Relaxed crystal structures

Y4N3S (R-3m), relaxed in r2SCAN+rVV10:
{"group": "R-3m", "cell": {"a": 3.531, "c": 35.64}, "sites": [["Y", "6c", 0, 0, 0.1288], ["Y", "6c", 0, 0, 0.3859], ["N", "6c", 0, 0, 0.247], ["N", "3b", 0, 0, 0.5], ["S", "3a", 0, 0, 0]]}

Cu4Se3S (P63/mmc), relaxed in r2SCAN+rVV10:
{"group": "P6_3/mmc", "cell": {"a": 7.791, "c": 17.054}, "sites": [["Cu", "2c", "1/3", "2/3", 0.25], ["Cu", "6h", 0.8409, 0.6818, 0.25], ["Cu", "12k", 0.1664, 0.3328, 0.1152], ["Cu", "4f", "2/3", "1/3", 0.1091], ["Se", "4e", 0, 0, 0.0701], ["Se", "12k", 0.4997, 0.9994, 0.07], ["Se", "2d", "2/3", "1/3", 0.25], ["S", "6h", 0.1686, 0.3372, 0.25]]}

Cu4Se3S (P3m1), relaxed in r2SCAN+rVV10:
{"group": "P3m1", "cell": {"a": 3.929, "c": 11.297}, "sites": [["Se", "1c", "2/3", "1/3", 0], ["Cu", "1b", "1/3", "2/3", 0.0588], ["Cu", "1c", "2/3", "1/3", 0.2188], ["Se", "1b", "1/3", "2/3", 0.273], ["Se", "1c", "2/3", "1/3", 0.521], ["Cu", "1b", "1/3", "2/3", 0.5722], ["Cu", "1c", "2/3", "1/3", 0.7461], ["S", "1b", "1/3", "2/3", 0.772]]}

Th3O4S (R-3m), relaxed in r2SCAN+rVV10:
{"group": "R-3m", "cell": {"a": 3.941, "c": 30.132}, "sites": [["Th", "3b", 0, 0, 0.5], ["Th", "6c", 0, 0, 0.2726], ["O", "6c", 0, 0, 0.1937], ["O", "6c", 0, 0, 0.4194], ["S", "3a", 0, 0, 0]]}

K3C4S (R-3m), relaxed in r2SCAN+rVV10:
{"group": "R-3m", "cell": {"a": 4.96, "c": 53.37}, "sites": [["K", "6c", 0, 0, 0.0519], ["K", "6c", 0, 0, 0.186], ["K", "6c", 0, 0, 0.4381], ["S", "6c", 0, 0, 0.1249], ["C", "6c", 0, 0, 0.3333], ["C", "18h", 0.1666, 0.8334, 0]]}

K3C4S (P3m1), relaxed in r2SCAN+rVV10:
{"group": "P3m1", "cell": {"a": 4.956, "c": 18.271}, "sites": [["C", "1b", "1/3", "2/3", 0], ["C", "1c", "2/3", "1/3", 0.0003], ["C", "3d", 0.1668, 0.8332, -0.0003], ["C", "3d", 0.8331, 0.1669, -0.0002], ["K", "1a", 0, 0, 0.1485], ["K", "1b", "1/3", "2/3", 0.3406], ["K", "1a", 0, 0, 0.4709], ["S", "1b", "1/3", "2/3", 0.5195], ["K", "1c", "2/3", "1/3", 0.5946], ["K", "1b", "1/3", "2/3", 0.7098], ["S", "1c", "2/3", "1/3", 0.7649], ["K", "1a", 0, 0, 0.8406]]}

Na3C4S (P3m1), relaxed in r2SCAN+rVV10:
{"group": "P3m1", "cell": {"a": 4.893, "c": 14.951}, "sites": [["C", "1b", "1/3", "2/3", 0], ["C", "1c", "2/3", "1/3", 0.0011], ["C", "3d", 0.1669, 0.8331, 0.0003], ["C", "3d", 0.833, 0.167, 0.0006], ["Na", "1a", 0, 0, 0.1681], ["Na", "1b", "1/3", "2/3", 0.332], ["Na", "1a", 0, 0, 0.4735], ["S", "1b", "1/3", "2/3", 0.5158], ["Na", "1c", "2/3", "1/3", 0.5786], ["Na", "1b", "1/3", "2/3", 0.7074], ["S", "1c", "2/3", "1/3", 0.7583], ["Na", "1a", 0, 0, 0.8202]]}

K3C4S (R-3m), relaxed in r2SCAN+rVV10:
{"group": "R-3m", "cell": {"a": 4.963, "c": 107.088}, "sites": [["K", "6c", 0, 0, 0.3506], ["K", "6c", 0, 0, 0.4017], ["K", "6c", 0, 0, 0.0945], ["K", "6c", 0, 0, 0.2177], ["K", "6c", 0, 0, 0.4682], ["K", "6c", 0, 0, 0.157], ["S", "6c", 0, 0, 0.4378], ["S", "6c", 0, 0, 0.1874], ["C", "6c", 0, 0, 0.043], ["C", "6c", 0, 0, 0.2904], ["C", "18h", 0.1668, 0.8332, 0.3762], ["C", "18h", 0.8332, 0.1668, 0.3762]]}

K3C4S (R-3m), relaxed in PBEsol:
{"group": "R-3m", "cell": {"a": 4.966, "c": 107.787}, "sites": [["K", "6c", 0, 0, 0.3503], ["K", "6c", 0, 0, 0.4011], ["K", "6c", 0, 0, 0.0953], ["K", "6c", 0, 0, 0.2173], ["K", "6c", 0, 0, 0.4688], ["K", "6c", 0, 0, 0.157], ["S", "6c", 0, 0, 0.4385], ["S", "6c", 0, 0, 0.1871], ["C", "6c", 0, 0, 0.0425], ["C", "6c", 0, 0, 0.2909], ["C", "18h", 0.1668, 0.8332, 0.3757], ["C", "18h", 0.8332, 0.1668, 0.3757]]}

K3C4S (P3m1), relaxed in r2SCAN+rVV10:
{"group": "P3m1", "cell": {"a": 4.961, "c": 36.216}, "sites": [["C", "1b", "1/3", "2/3", -0.0001], ["C", "1c", "2/3", "1/3", 0], ["C", "3d", 0.1667, 0.8333, -0.0005], ["C", "3d", 0.8332, 0.1668, -0.0004], ["C", "1b", "1/3", "2/3", 0.145], ["C", "1c", "2/3", "1/3", 0.145], ["C", "3d", 0.1668, 0.8332, 0.1454], ["C", "3d", 0.8332, 0.1668, 0.1454], ["K", "1a", 0, 0, 0.0727], ["K", "1a", 0, 0, 0.2206], ["K", "1b", "1/3", "2/3", 0.3228], ["K", "1c", "2/3", "1/3", 0.4206], ["K", "1b", "1/3", "2/3", 0.4876], ["S", "1c", "2/3", "1/3", 0.5145], ["K", "1a", 0, 0, 0.55], ["K", "1c", "2/3", "1/3", 0.6075], ["S", "1a", 0, 0, 0.6374], ["K", "1b", "1/3", "2/3", 0.6728], ["K", "1a", 0, 0, 0.7302], ["S", "1b", "1/3", "2/3", 0.7602], ["K", "1c", "2/3", "1/3", 0.7956], ["K", "1b", "1/3", "2/3", 0.8529], ["S", "1c", "2/3", "1/3", 0.8831], ["K", "1a", 0, 0, 0.9182]]}

K3C4S (P-3m1), relaxed in r2SCAN+rVV10:
{"group": "P-3m1", "cell": {"a": 4.954, "c": 18.615}, "sites": [["C", "2d", "1/3", "2/3", 0.0003], ["C", "6i", 0.1669, 0.8331, 0.0001], ["K", "2c", 0, 0, 0.1527], ["S", "2d", "2/3", "1/3", 0.2339], ["K", "2d", "1/3", "2/3", 0.2758], ["K", "2d", "2/3", "1/3", 0.405]]}
